Relaxed point defects in In3GaSb4 (I-42m)

Each is one defect in a periodic cell, named by the atoms that it adds and removes. Nearby atoms may have rearranged, and its site needn't be the most stable one. Unless it was free, the lattice is the bulk crystal's, which may come from another functional.

One Sb vacancy (Ga6In18Sb23, charge -4, atomic moments summing to 0.5 μB), relaxed in r2SCAN+rVV10:
47
Lattice="3.2096 -9.6289 -6.4066 3.2096 9.6289 -6.4066 9.6289 -3.2096 6.4066" pbc="T T T"
In 6.4 -0.022 -12.738
In 6.402 -3.117 -9.6
In 9.108 0.474 -9.182
In 6.874 2.703 -9.201
Sb 7.942 -4.872 -7.959
Sb 11.198 -1.42 -8.042
Sb 5.009 4.781 -8.015
Sb 5.009 -1.421 -7.829
Ga 6.92 0.543 -6.864
In 9.153 2.706 -6.881
In 3.282 -3.216 -6.411
In 9.631 -3.15 -6.416
Ga 12.805 -0.062 -6.365
In 3.258 3.231 -6.388
Ga 6.378 6.402 -6.364
Ga 6.437 -6.385 -6.333
Sb 7.883 -1.451 -4.977
Sb 4.967 1.475 -4.964
Sb 11.22 1.582 -4.972
Sb 8.022 4.791 -4.999
Sb 11.308 -4.875 -4.871
Sb 7.856 -8.028 -4.765
Sb 14.469 -1.451 -4.764
Sb 4.976 8.049 -4.768
Sb 4.826 -4.966 -4.745
In 9.651 -0.054 -3.276
In 6.388 3.244 -3.277
In 9.575 -6.396 -3.212
In 6.51 -3.23 -3.242
In 12.926 -3.243 -3.197
In 3.255 0.047 -3.218
In 12.845 3.112 -3.235
In 9.536 6.411 -3.243
Sb 4.749 -1.713 -1.56
Sb 11.193 -1.684 -1.552
Sb 8.082 1.661 -1.601
Sb 11.17 4.747 -1.567
Sb 11.14 -8.091 -1.52
Sb 8.005 -4.844 -1.454
Sb 1.685 1.678 -1.511
Ga 9.619 -3.25 -0.044
In 6.372 0.025 0.009
Ga 9.604 3.205 -0.035
Sb 8.094 -1.684 1.535
Sb 11.158 1.704 1.548
Sb 11.176 -4.754 1.554
In 9.625 0.002 3.227

One interstitial Sb atom (Ga6In18Sb25, charge +1), relaxed in r2SCAN+rVV10:
49
Lattice="3.2096 -9.6289 -6.4066 3.2096 9.6289 -6.4066 9.6289 -3.2096 6.4066" pbc="T T T"
In 6.49 -3.264 -9.553
In 6.408 3.241 -9.57
In 9.444 -0.027 -9.407
Sb 8.035 -4.89 -7.871
Sb 4.952 -1.555 -7.947
Sb 11.35 -1.444 -7.933
Sb 4.827 4.861 -7.912
Sb 7.851 1.588 -7.816
In 9.706 -3.163 -6.398
In 3.201 3.186 -6.351
In 3.291 -9.524 -6.325
Ga 6.301 -6.14 -6.323
Ga 6.358 0.009 -6.328
Ga 6.317 6.334 -6.31
Sb 11.365 -4.891 -4.904
Sb 7.982 -1.513 -4.871
Sb 11.372 1.587 -4.898
Sb 4.748 -4.711 -4.812
Sb 14.387 -1.49 -4.844
Sb 4.867 1.522 -4.777
Sb 7.938 4.89 -4.786
Sb 4.868 7.954 -4.806
Sb 7.464 -7.701 -4.598
In 9.688 -6.532 -3.311
In 9.828 -0.117 -3.309
In 3.115 -0.026 -3.254
In 12.93 -3.266 -3.228
In 6.509 -3.209 -3.197
In 6.459 3.133 -3.095
Sb 4.517 -1.897 -1.677
Sb 8.558 1.811 -1.712
Sb 11.241 -8.145 -1.613
Sb 8.132 -4.832 -1.61
Sb 11.276 -1.74 -1.566
Sb 11.313 4.981 -1.613
Sb 1.876 1.677 -1.382
Ga 9.683 -3.292 -0.165
In 12.778 -6.349 -0.066
Ga 9.887 3.425 -0.051
Ga 9.708 -9.557 0.004
In 6.412 -6.375 0.038
In 5.29 0.11 -0.007
Sb 7.775 0.818 0.799
Sb 11.101 -4.751 1.485
Sb 8.429 -1.799 1.584
Sb 11.218 1.709 1.558
In 6.413 -3.071 3.147
In 9.641 -6.391 3.238
In 9.885 -0.079 3.329

One interstitial Sb atom (Ga6In18Sb25, charge +3), relaxed in r2SCAN+rVV10:
49
Lattice="3.2096 -9.6289 -6.4066 3.2096 9.6289 -6.4066 9.6289 -3.2096 6.4066" pbc="T T T"
In 6.469 -3.165 -9.63
Sb 7.964 -4.902 -8.029
Sb 4.853 1.614 -8.043
Sb 4.92 -1.498 -7.927
Sb 11.371 -1.518 -7.943
Sb 7.99 1.491 -7.935
Sb 4.915 4.846 -7.94
In 9.619 -3.201 -6.515
Ga 6.495 -6.427 -6.443
In 9.625 3.247 -6.352
Ga 12.83 0.021 -6.338
Ga 6.583 -0.127 -6.223
Sb 11.139 -5.008 -4.982
Sb 5.083 -4.697 -5.018
Sb 11.29 1.535 -4.851
Sb 4.879 1.557 -4.869
Sb 4.933 7.921 -4.897
Sb 7.947 -7.936 -4.838
Sb 14.45 -1.532 -4.841
Sb 8.008 4.942 -4.837
Sb 8.093 -1.642 -4.742
In 3.456 -6.213 -3.394
In 12.673 -3.378 -3.391
In 6.46 -9.685 -3.238
In 3.199 -0.001 -3.176
In 9.691 0.021 -3.154
In 6.487 3.236 -3.248
In 12.809 3.176 -3.177
In 9.597 -6.469 -3.121
In 6.47 -3.211 -3.081
Sb 8.064 1.636 -1.563
Sb 11.165 -8.112 -1.485
Sb 8.14 -4.754 -1.48
Sb 4.75 -1.661 -1.539
Sb 11.226 -1.678 -1.492
Sb 1.703 1.707 -1.535
Sb 11.177 4.741 -1.518
Ga 9.571 3.218 -0.069
In 12.77 -6.353 0.018
Ga 3.274 -3.23 0.003
In 0.072 -0.036 -0.017
In 6.396 0.006 0.036
Ga 9.66 -3.224 0.067
In 12.656 0.206 0.208
Sb 8.131 -1.64 1.524
Sb 11.144 -4.746 1.625
Sb 10.99 1.839 1.685
In 6.503 -3.179 3.212
In 9.595 -0.019 3.266

One interstitial Sb atom (Ga6In18Sb25, charge -1), loosely relaxed in r2SCAN+rVV10:
49
Lattice="3.2096 -9.6289 -6.4066 3.2096 9.6289 -6.4066 9.6289 -3.2096 6.4066" pbc="T T T"
In 6.4 -3.198 -9.616
In 9.633 -0.013 -9.601
In 6.36 3.199 -9.589
Sb 4.871 -1.521 -7.959
Sb 7.916 1.513 -7.957
Sb 4.833 4.911 -7.966
Sb 7.92 -4.848 -7.927
Sb 11.196 -1.587 -7.834
Ga 6.369 -6.333 -6.358
Ga 6.372 0.016 -6.391
Ga 12.803 -0.009 -6.39
In 9.598 3.197 -6.423
Ga 6.35 6.459 -6.414
In 3.314 -3.231 -6.341
In 9.54 -3.211 -6.27
Sb 7.844 -7.887 -4.907
Sb 14.358 -1.55 -4.883
Sb 11.293 1.549 -4.876
Sb 4.85 1.561 -4.856
Sb 7.924 4.928 -4.942
Sb 4.845 7.978 -4.873
Sb 11.236 -4.951 -4.81
Sb 4.879 -4.893 -4.792
Sb 7.844 -1.513 -4.801
In 12.828 -3.236 -3.251
In 3.049 0.091 -3.254
In 9.577 -6.514 -3.154
In 9.598 0.029 -3.246
In 6.384 3.304 -3.238
In 9.535 6.451 -3.236
In 6.339 -3.182 -3.138
Sb 4.553 -1.65 -1.651
Sb 8.044 -4.763 -1.583
Sb 11.162 -1.666 -1.637
Sb 8.107 1.77 -1.637
Sb 1.666 1.795 -1.487
Sb 11.057 4.732 -1.517
Sb 11.18 -8.032 -1.396
In 6.224 0.148 -0.367
Ga 9.677 -3.281 -0.174
In 12.805 -0.012 -0.027
Ga 9.597 3.2 0.065
Sb 11.209 -4.822 1.469
Sb 11.144 1.659 1.538
Sb 6.909 -0.502 2.146
Sb 9.043 -2.566 2.185
In 9.584 -6.362 3.2
In 9.574 0.105 3.217
In 9.613 -3.196 6.344

One interstitial Sb atom (Ga6In18Sb25, charge -3), loosely relaxed in r2SCAN+rVV10:
49
Lattice="3.2096 -9.6289 -6.4066 3.2096 9.6289 -6.4066 9.6289 -3.2096 6.4066" pbc="T T T"
In 6.429 -3.156 -9.551
In 9.648 0.016 -9.552
In 6.411 3.18 -9.629
Sb 4.959 4.99 -8.033
Sb 7.932 -4.852 -7.884
Sb 4.857 -1.526 -7.876
Sb 7.88 1.493 -7.912
Sb 11.227 -1.6 -7.848
Ga 12.712 0.137 -6.389
Ga 6.302 -6.281 -6.337
Ga 6.327 0.034 -6.291
Ga 6.352 6.494 -6.339
In 9.506 -3.129 -6.239
Sb 7.816 -7.886 -4.929
Sb 14.278 -1.475 -4.878
Sb 11.218 -4.92 -4.798
Sb 4.809 -4.779 -4.815
Sb 4.723 1.556 -4.824
Sb 11.135 1.58 -4.822
Sb 7.826 4.896 -4.809
Sb 4.817 8.054 -4.843
Sb 7.772 -1.544 -4.68
In 9.688 -6.71 -3.155
In 12.877 -3.258 -3.236
In 6.324 3.181 -3.175
In 12.774 3.234 -3.23
In 3.15 -0.06 -3.065
In 9.571 -0.018 -3.134
In 6.426 -3.395 -2.963
Sb 11.281 -1.63 -1.599
Sb 11.148 4.835 -1.583
Sb 8.277 -4.92 -1.495
Sb 4.72 -1.687 -1.478
Sb 8.067 1.707 -1.505
Sb 1.678 1.785 -1.533
Sb 11.336 -8.196 -1.396
In 6.317 -6.348 -0.059
In 12.893 0.155 -0.117
In 12.795 -12.709 -0.027
In 6.42 0.009 0.043
Ga 9.588 3.331 -0.019
In 12.746 -6.309 0.121
Sb 7.641 -2.695 0.358
Ga 10.178 -2.399 0.665
Sb 11.227 1.845 1.462
Sb 11.115 -4.657 1.593
In 10.175 -0.542 2.467
Sb 7.41 -0.386 2.683
In 6.495 -3.117 3.061

One interstitial Sb atom (Ga6In18Sb25, charge +2, atomic moments summing to 0.5 μB), relaxed in r2SCAN+rVV10:
49
Lattice="3.2096 -9.6289 -6.4066 3.2096 9.6289 -6.4066 9.6289 -3.2096 6.4066" pbc="T T T"
In 6.456 -3.133 -9.642
Sb 7.954 -4.881 -8.051
Sb 4.818 1.623 -8.064
Sb 4.888 -1.476 -7.954
Sb 11.383 -1.542 -7.898
Sb 8.094 1.514 -7.943
Sb 4.963 4.817 -7.918
Ga 6.485 -6.403 -6.458
In 9.597 -3.205 -6.497
Ga 6.586 -0.067 -6.301
Ga 12.863 -0.006 -6.302
Sb 11.162 -4.986 -4.98
Sb 5.049 -4.69 -5.04
Sb 7.951 -7.925 -4.868
Sb 4.865 1.554 -4.887
Sb 8.077 4.886 -4.862
Sb 4.99 7.923 -4.872
Sb 8.059 -1.595 -4.78
Sb 14.492 -1.536 -4.803
Sb 11.343 1.496 -4.778
In 3.551 -6.256 -3.328
In 12.608 -3.312 -3.342
In 6.466 3.255 -3.281
In 6.529 -9.671 -3.204
In 3.184 -0.003 -3.19
In 9.6 -6.456 -3.146
In 6.457 -3.187 -3.127
In 9.629 0.029 -3.143
In 12.869 3.161 -3.141
Sb 8.039 1.681 -1.568
Sb 11.144 -8.108 -1.487
Sb 8.11 -4.755 -1.514
Sb 4.74 -1.663 -1.548
Sb 11.071 -1.709 -1.482
Sb 1.694 1.708 -1.537
Sb 11.214 4.729 -1.504
Ga 9.587 3.22 -0.06
In 6.529 -6.454 0.049
In 12.752 -6.333 -0.002
Ga 3.308 -3.26 0.025
In 0.097 -0.046 0.017
In 6.399 0.012 0.016
Ga 9.547 -3.224 0.08
In 12.614 0.134 0.137
Sb 11.109 -4.731 1.603
Sb 8.07 -1.639 1.576
Sb 11.018 1.816 1.66
In 6.478 -3.212 3.257
In 9.589 -0.004 3.264

One interstitial Sb atom (Ga6In18Sb25, charge -2, atomic moments summing to 0.5 μB), loosely relaxed in r2SCAN+rVV10:
49
Lattice="3.2096 -9.6289 -6.4066 3.2096 9.6289 -6.4066 9.6289 -3.2096 6.4066" pbc="T T T"
In 6.466 -3.154 -9.568
In 6.364 3.188 -9.617
In 9.596 0.057 -9.533
Sb 4.973 5.044 -8.045
Sb 7.919 -4.885 -7.899
Sb 4.874 -1.537 -7.915
Sb 7.846 1.529 -7.894
Sb 11.156 -1.58 -7.845
In 3.331 3.362 -6.56
Ga 6.363 -6.38 -6.361
In 3.207 -3.213 -6.382
In 9.481 3.3 -6.41
In 9.501 -3.199 -6.26
Ga 6.335 0.016 -6.308
Ga 12.605 0.06 -6.306
Ga 6.389 6.491 -6.325
Sb 7.859 -7.967 -4.923
Sb 4.811 -4.909 -4.879
Sb 14.262 -1.493 -4.873
Sb 11.239 -4.924 -4.806
Sb 4.758 1.55 -4.837
Sb 11.111 1.606 -4.79
Sb 4.843 8.059 -4.848
Sb 7.799 -1.554 -4.727
Sb 7.851 4.945 -4.743
In 9.563 -6.543 -3.18
In 12.85 -3.258 -3.214
In 6.344 3.179 -3.172
In 6.283 -3.315 -3.1
In 3.166 -0.083 -3.117
In 9.538 -0.012 -3.122
Sb 8.046 -4.782 -1.553
Sb 11.289 -1.602 -1.606
Sb 11.119 4.849 -1.573
Sb 4.718 -1.66 -1.47
Sb 1.69 1.721 -1.521
Sb 8.056 1.697 -1.48
Sb 11.018 -8.097 -1.381
In 12.779 -12.74 -0.011
Ga 9.608 3.294 -0.01
In 6.502 -0.078 0.082
Sb 7.755 -2.732 0.492
Ga 10.285 -2.423 0.677
Sb 11.309 1.843 1.425
Sb 11.181 -4.744 1.509
In 10.322 -0.546 2.465
Sb 7.592 -0.292 2.775
In 9.559 -6.342 3.177
In 6.484 -3.004 3.154

One interstitial In atom (Ga6In19Sb24, charge +3), relaxed in r2SCAN+rVV10:
49
Lattice="3.2096 -9.6289 -6.4066 3.2096 9.6289 -6.4066 9.6289 -3.2096 6.4066" pbc="T T T"
In 9.589 0.004 -9.634
In 6.661 -3.207 -9.48
Sb 11.298 -1.461 -7.965
Sb 7.945 1.528 -7.966
Sb 4.927 4.939 -8.019
Sb 8.085 -4.973 -7.874
Sb 4.953 -1.609 -7.932
In 3.298 3.253 -6.481
Ga 6.39 -6.384 -6.383
In 9.66 -3.128 -6.402
Ga 6.413 0.024 -6.437
Ga 12.81 0.033 -6.387
Sb 4.87 -4.847 -4.88
Sb 7.9 -1.517 -4.891
Sb 14.382 -1.454 -4.87
Sb 4.835 1.479 -4.888
Sb 11.308 1.585 -4.882
Sb 7.973 4.889 -4.932
Sb 4.869 7.976 -4.909
Sb 7.892 -7.892 -4.819
Sb 11.264 -4.849 -4.85
In 6.353 3.245 -3.367
In 13.065 -3.36 -3.332
In 9.666 -0.038 -3.323
In 3.258 -6.405 -3.205
In 9.634 -6.413 -3.194
In 6.417 -3.205 -3.228
In 3.181 -0.012 -3.179
In 9.473 6.261 -3.021
Sb 11.26 -1.795 -1.685
Sb 8.078 -4.735 -1.593
Sb 4.728 -1.703 -1.581
Sb 11.124 -8.065 -1.508
Sb 1.711 1.676 -1.528
Sb 8.093 1.667 -1.516
Sb 11.201 4.716 -1.507
In 6.431 -6.431 -0.06
In 12.801 -12.774 0.004
In 12.816 -6.401 0.006
Ga 9.591 -3.265 -0.018
Ga 3.182 -3.18 -0.005
In 9.695 -0.104 0.045
In 6.25 0.009 0.046
Ga 9.627 3.289 0.064
Sb 11.16 -4.707 1.534
Sb 7.955 -1.745 1.628
Sb 11.198 1.759 1.65
In 9.63 -6.389 3.175
In 9.576 -0.018 3.336

Sb in place of one Ga atom (Ga15In48Sb65, charge +2), relaxed in r2SCAN+rVV10:
128
Lattice="0 -12.8386 -12.8131 -12.8386 0 -12.8131 12.8386 0 -12.8131" pbc="T T T"
Sb 1.637 -11.206 -33.699
Sb 0 -12.836 -32.03
Sb 4.919 -11.305 -30.496
Sb 1.528 -7.923 -30.493
Sb -1.641 -11.2 -30.366
In 3.268 -12.767 -28.779
In 0.068 -9.574 -28.775
Sb -4.757 -11.15 -27.159
Sb 8.092 -11.164 -27.178
Sb -1.685 -8.083 -27.161
Sb 4.747 -8.091 -27.169
Sb 1.675 -4.747 -27.178
Sb 1.676 -11.164 -27.131
In 6.422 -12.826 -25.616
Ga -3.203 -9.633 -25.63
Ga 3.227 -9.614 -25.621
In -6.42 -6.419 -25.619
In 0.015 -6.419 -25.616
In 6.421 -6.42 -25.619
Sb 4.737 -11.155 -24.077
Sb 11.151 -11.15 -24.127
Sb -8.099 -11.14 -24.086
Sb -1.686 -11.149 -24.069
Sb -4.734 -8.101 -24.089
Sb 1.686 -8.103 -24.077
Sb 8.103 -8.1 -24.086
Sb -1.693 -4.738 -24.088
Sb 4.74 -4.737 -24.085
Sb 1.693 -1.687 -24.127
In 9.578 -12.77 -22.483
In 0.075 -3.262 -22.483
In 3.208 -12.831 -22.42
In -6.406 -9.629 -22.425
In 0.007 -9.627 -22.419
In 6.412 -9.613 -22.436
In -3.205 -6.427 -22.426
In 3.228 -6.427 -22.436
Sb -1.632 -1.635 -20.886
Sb -4.877 -11.3 -20.766
Sb 1.534 -11.303 -20.761
Sb 7.93 -11.301 -20.766
Sb -1.535 -7.957 -20.766
Sb 4.885 -7.955 -20.761
Sb -7.944 -7.943 -20.783
Sb 11.3 -7.932 -20.762
Sb -4.892 -4.891 -20.781
Sb 1.542 -4.907 -20.764
Sb 7.956 -4.884 -20.76
Sb 4.915 -1.538 -20.764
In 9.573 -9.577 -19.268
In 3.268 -3.261 -19.27
Ga -6.394 -12.836 -19.231
Ga 6.396 -12.837 -19.234
In -9.578 -9.576 -19.163
In -3.206 -9.628 -19.207
In 3.207 -9.629 -19.215
Ga -6.418 -6.418 -19.232
Ga 0.002 -6.439 -19.232
Ga 6.42 -6.419 -19.239
In -3.259 -3.258 -19.16
In -9.63 -3.209 -19.208
Sb -1.522 -11.313 -17.681
Sb 4.887 -11.311 -17.676
Sb -4.893 -7.943 -17.683
Sb 1.527 -7.949 -17.674
Sb 7.932 -7.932 -17.654
Sb -7.944 -4.894 -17.683
Sb -1.526 -4.914 -17.68
Sb 4.909 -4.905 -17.655
Sb 11.314 -4.886 -17.675
Sb -4.919 -1.528 -17.681
Sb 7.954 -1.524 -17.674
Sb 1.641 -1.636 -17.556
In -3.204 -12.83 -16.022
In -6.409 -9.61 -16.011
In -0.006 -9.629 -16.022
In 6.406 -9.634 -16.018
In -9.613 -6.411 -16.012
In -3.224 -6.425 -16.012
In 3.204 -6.427 -16.018
In 9.636 -6.407 -16.019
In -0.065 -3.261 -15.962
In -6.428 -3.225 -16.011
In 6.433 -3.202 -16.018
In -3.27 -0.067 -15.961
Sb 1.677 -11.162 -14.371
Sb -1.674 -8.089 -14.364
Sb 4.742 -8.094 -14.353
Sb -4.747 -4.746 -14.356
Sb 8.096 -4.744 -14.354
Sb -8.091 -1.672 -14.365
Sb 4.755 -1.684 -14.35
Sb 11.165 -1.676 -14.37
Sb 1.684 -4.753 -14.347
Sb -1.676 -1.673 -14.319
Ga -3.227 -9.61 -12.846
Ga 3.203 -9.634 -12.834
In -0.012 -6.42 -12.801
Ga -9.609 -3.228 -12.846
Ga -3.225 -3.225 -12.809
Ga 3.204 -3.201 -12.819
Ga 9.638 -3.205 -12.836
In -6.422 -0.013 -12.801
In 0 0 -12.766
Sb 1.696 -8.1 -11.273
Sb -1.683 -4.734 -11.263
Sb 4.735 -4.733 -11.277
Sb -4.733 -1.682 -11.264
Sb 1.688 -1.686 -11.257
Sb 8.102 -1.697 -11.276
In -0.07 -9.577 -9.668
In -9.571 -0.07 -9.667
In -3.223 -6.41 -9.621
In 3.207 -6.406 -9.614
In -6.406 -3.225 -9.624
In -0.006 -3.207 -9.606
In 6.409 -3.205 -9.613
In -3.207 -0.004 -9.607
Sb 1.536 -4.879 -7.953
Sb 4.878 -1.536 -7.954
Sb -1.534 -1.533 -7.947
Ga -0.001 -6.398 -6.418
In -3.207 -3.208 -6.402
Ga 0.001 0.001 -6.419
Sb 1.526 -1.525 -4.869
In 0.009 -3.207 -3.21
In 3.208 -0.006 -3.211
In 0.002 -0.001 -0.023

Sb in place of one In atom (Ga16In47Sb65, charge +2), relaxed in r2SCAN+rVV10:
128
Lattice="0 -12.8386 -12.8131 -12.8386 0 -12.8131 12.8386 0 -12.8131" pbc="T T T"
Sb -0.004 -9.632 -35.23
Sb 1.579 -11.34 -33.552
In -3.25 -9.692 -31.991
Sb -1.53 -11.313 -30.461
Sb 4.894 -11.321 -30.489
Sb 1.525 -7.949 -30.46
In 3.204 -12.833 -28.826
In -6.428 -9.639 -28.824
In -0.004 -9.63 -28.803
In -3.206 -6.424 -28.824
Sb -4.747 -11.161 -27.166
Sb 1.673 -11.169 -27.162
Sb 8.104 -11.176 -27.16
Sb -1.681 -8.094 -27.161
Sb 4.741 -8.101 -27.167
Sb 1.672 -4.751 -27.169
Ga -9.614 -9.701 -25.655
Ga -3.209 -9.635 -25.632
Ga 3.202 -9.628 -25.634
In -6.411 -6.424 -25.615
In 0.003 -6.425 -25.612
Sb -8.07 -11.159 -24.081
Sb -1.686 -11.154 -24.078
Sb 4.723 -11.159 -24.084
Sb 11.131 -11.198 -24.114
Sb -4.727 -8.101 -24.084
Sb 1.683 -8.107 -24.079
Sb 8.071 -8.107 -24.083
Sb -1.685 -4.739 -24.086
Sb 4.734 -4.742 -24.077
Sb 1.692 -1.721 -24.081
In -3.21 -12.835 -22.426
In -6.393 -9.627 -22.424
In -0.002 -9.629 -22.424
In 6.389 -9.632 -22.424
In -9.609 -6.389 -22.378
In -3.206 -6.418 -22.422
In 3.205 -6.424 -22.425
In 0.002 -3.237 -22.423
In -3.238 -0.032 -22.366
Sb -4.88 -11.305 -20.762
Sb 1.531 -11.306 -20.768
Sb 7.92 -11.308 -20.765
Sb -7.932 -7.951 -20.772
Sb -1.537 -7.956 -20.767
Sb 4.873 -7.957 -20.76
Sb -4.886 -4.882 -20.771
Sb 1.534 -4.895 -20.757
Sb -1.537 -1.566 -20.763
Sb 11.253 -7.927 -20.735
Sb 7.953 -4.891 -20.749
Sb 4.878 -1.539 -20.747
Ga -6.413 -12.835 -19.234
Ga 0.002 -12.837 -19.235
In -9.598 -9.57 -19.185
In -3.208 -9.625 -19.214
In 3.202 -9.638 -19.214
Ga -12.779 -6.406 -19.213
Ga -6.412 -6.407 -19.227
Ga -0.007 -6.427 -19.233
Ga 6.406 -6.429 -19.231
In -9.62 -3.202 -19.2
In -3.226 -3.225 -19.197
In 3.202 -3.224 -19.205
Ga -0.064 -0.02 -19.21
Sb -1.526 -11.314 -17.685
Sb 4.891 -11.313 -17.679
Sb -4.895 -7.945 -17.683
Sb 1.526 -7.946 -17.683
Sb 7.939 -7.938 -17.669
Sb -7.945 -4.894 -17.678
Sb -1.522 -4.896 -17.678
Sb 4.895 -4.899 -17.667
Sb 11.304 -4.905 -17.686
Sb -4.898 -1.529 -17.674
Sb 1.53 -1.518 -17.682
Sb 7.941 -1.526 -17.671
In -3.204 -12.835 -16.028
In -6.416 -9.619 -16.017
In -0.001 -9.63 -16.043
In -9.613 -6.409 -16.007
In -3.227 -6.404 -16.034
In 3.2 -6.425 -16.023
In -12.83 -3.216 -16.022
In -6.422 -3.213 -16.021
In -0.013 -3.207 -16.019
In 6.418 -3.21 -16.016
In -9.617 -0.019 -16.035
In -3.228 -0.013 -16.005
Sb 1.672 -11.174 -14.389
Sb -1.681 -8.092 -14.389
Sb 1.673 -4.755 -14.353
Sb -4.751 -4.746 -14.36
Sb 8.093 -4.743 -14.359
Sb -8.093 -1.679 -14.362
Sb -1.678 -1.673 -14.354
Sb 4.74 -1.677 -14.36
Sb 11.157 -1.671 -14.356
Sb 4.725 -8.087 -14.341
Ga -3.229 -9.571 -12.844
In -6.434 -6.411 -12.819
In -0.073 -6.389 -12.833
Ga -9.613 -3.227 -12.838
Ga -3.23 -3.198 -12.837
Ga 3.199 -3.206 -12.826
Ga 9.632 -3.215 -12.822
In -12.774 -0.04 -12.833
In -6.407 -0.018 -12.821
In -0.008 0.001 -12.798
In 6.407 0 -12.8
Sb 1.702 -8.073 -11.305
Sb -1.695 -4.705 -11.267
Sb 4.728 -4.741 -11.283
Sb -4.737 -1.683 -11.263
Sb 1.682 -1.683 -11.272
Sb 8.106 -1.679 -11.278
In -3.248 -6.394 -9.671
In -9.592 -0.034 -9.672
In -6.42 -3.212 -9.619
In -0.006 -3.185 -9.611
In 6.415 -3.21 -9.614
In 3.203 -0.002 -9.609
Sb 1.531 -4.86 -7.954
Sb 4.879 -1.54 -7.956
Sb -1.541 -1.529 -7.946
In -3.208 -3.203 -6.397
Ga 6.403 -0.019 -6.408
Sb 1.519 -1.528 -4.867

One Sb vacancy (Ga16In48Sb63, charge +3), relaxed in r2SCAN+rVV10:
127
Lattice="0 -12.8386 -12.8131 -12.8386 0 -12.8131 12.8386 0 -12.8131" pbc="T T T"
Sb 4.921 -11.375 -30.464
Sb 1.468 -7.927 -30.468
Sb -1.57 -11.264 -30.448
In 3.196 -12.826 -28.763
In 0.014 -9.644 -28.765
Sb 8.089 -11.187 -27.188
Sb -4.75 -11.143 -27.17
Sb -1.683 -8.087 -27.169
Sb 4.744 -8.095 -27.166
Sb 1.657 -4.752 -27.187
Sb 1.675 -11.164 -27.124
Ga -3.198 -9.634 -25.635
Ga 3.222 -9.619 -25.619
In -6.414 -6.42 -25.621
In 0.003 -6.429 -25.614
Sb -1.681 -11.152 -24.081
Sb 4.732 -11.163 -24.084
Sb 11.106 -11.22 -24.146
Sb -8.057 -11.071 -24.127
Sb -4.717 -8.091 -24.097
Sb 1.679 -8.108 -24.084
Sb 8.098 -8.111 -24.089
Sb -1.684 -4.736 -24.096
Sb 4.731 -4.743 -24.086
Sb 1.625 -1.73 -24.146
In 9.557 -12.827 -22.42
In -6.337 -9.631 -22.413
In 0.004 -9.634 -22.423
In 6.396 -9.619 -22.443
In -3.192 -6.422 -22.429
In 3.22 -6.443 -22.441
In 0.018 -3.276 -22.42
Sb -4.839 -11.31 -20.767
Sb 1.534 -11.307 -20.768
Sb 7.899 -11.309 -20.771
Sb -1.536 -7.961 -20.771
Sb 4.878 -7.961 -20.764
Sb -7.87 -7.878 -20.824
Sb -4.87 -4.872 -20.792
Sb 1.53 -4.938 -20.771
Sb 7.947 -4.894 -20.755
Sb -1.566 -1.567 -20.827
Sb 11.282 -7.951 -20.705
Sb 4.892 -1.56 -20.702
Ga -6.359 -12.83 -19.247
In 9.55 -9.654 -19.223
In -3.191 -9.623 -19.201
In 3.204 -9.637 -19.217
Ga -6.366 -6.37 -19.203
Ga -0.019 -6.441 -19.225
Ga 6.407 -6.432 -19.24
In 3.184 -3.289 -19.222
In -9.618 -3.196 -19.202
In -3.23 -3.233 -19.193
In -9.286 -9.294 -18.896
Ga -0.346 -0.343 -18.891
Sb -1.52 -11.321 -17.685
Sb 4.893 -11.314 -17.686
Sb -4.88 -7.945 -17.674
Sb 1.526 -7.947 -17.686
Sb 7.938 -7.935 -17.672
Sb -7.942 -4.886 -17.674
Sb -1.524 -4.896 -17.679
Sb 4.904 -4.901 -17.672
Sb 11.305 -4.897 -17.677
Sb -4.895 -1.529 -17.68
Sb 7.947 -1.541 -17.675
Sb 1.576 -1.566 -17.637
In -6.403 -9.608 -16.003
In -0.014 -9.617 -16.046
In 6.414 -9.636 -16.036
In -9.608 -6.407 -16.005
In -3.208 -6.411 -16.011
In 3.204 -6.427 -16.036
In 9.627 -6.42 -16.02
In -6.411 -3.212 -16.013
In -0.023 -3.243 -15.984
In 6.419 -3.214 -16.019
In -3.246 -0.027 -15.983
Sb 1.673 -11.167 -14.416
Sb -1.672 -8.095 -14.366
Sb 4.757 -8.083 -14.378
Sb 1.696 -4.753 -14.358
Sb -4.746 -4.747 -14.356
Sb 8.094 -4.748 -14.362
Sb -8.092 -1.673 -14.366
Sb 4.751 -1.688 -14.356
Sb 11.152 -1.69 -14.381
Sb -1.68 -1.681 -14.347
In 0.006 -12.834 -12.893
Ga -3.243 -9.613 -12.865
Ga 3.202 -9.64 -12.913
Ga -9.608 -3.243 -12.863
In -6.415 -6.417 -12.808
In -0.017 -6.399 -12.829
Ga -3.22 -3.223 -12.821
Ga 3.207 -3.206 -12.82
Ga 9.628 -3.214 -12.834
In -6.392 -0.02 -12.83
In -0.012 -0.015 -12.783
In 6.41 -0.001 -12.802
Sb 1.77 -8.065 -11.314
Sb -1.685 -4.74 -11.265
Sb 4.747 -4.729 -11.284
Sb -4.735 -1.688 -11.265
Sb 1.69 -1.686 -11.268
Sb 8.101 -1.692 -11.285
In -0.289 -9.303 -9.952
In -9.294 -0.289 -9.949
In -3.229 -6.416 -9.628
In 3.211 -6.35 -9.598
In -6.412 -3.231 -9.627
In -0.01 -3.193 -9.627
In 6.414 -3.199 -9.617
In -3.186 -0.015 -9.626
In 3.206 0.001 -9.61
Sb 1.533 -4.845 -7.955
Sb 4.88 -1.539 -7.958
Sb -1.533 -1.539 -7.948
Ga 0.013 -6.366 -6.436
In -3.207 -3.213 -6.41
Ga 0.004 -0.001 -6.427
Ga 6.399 -0.02 -6.411
Sb 1.522 -1.526 -4.872
In 0.003 -3.207 -3.226
In -3.204 -0.001 -3.227
In 3.223 -0.016 -3.232
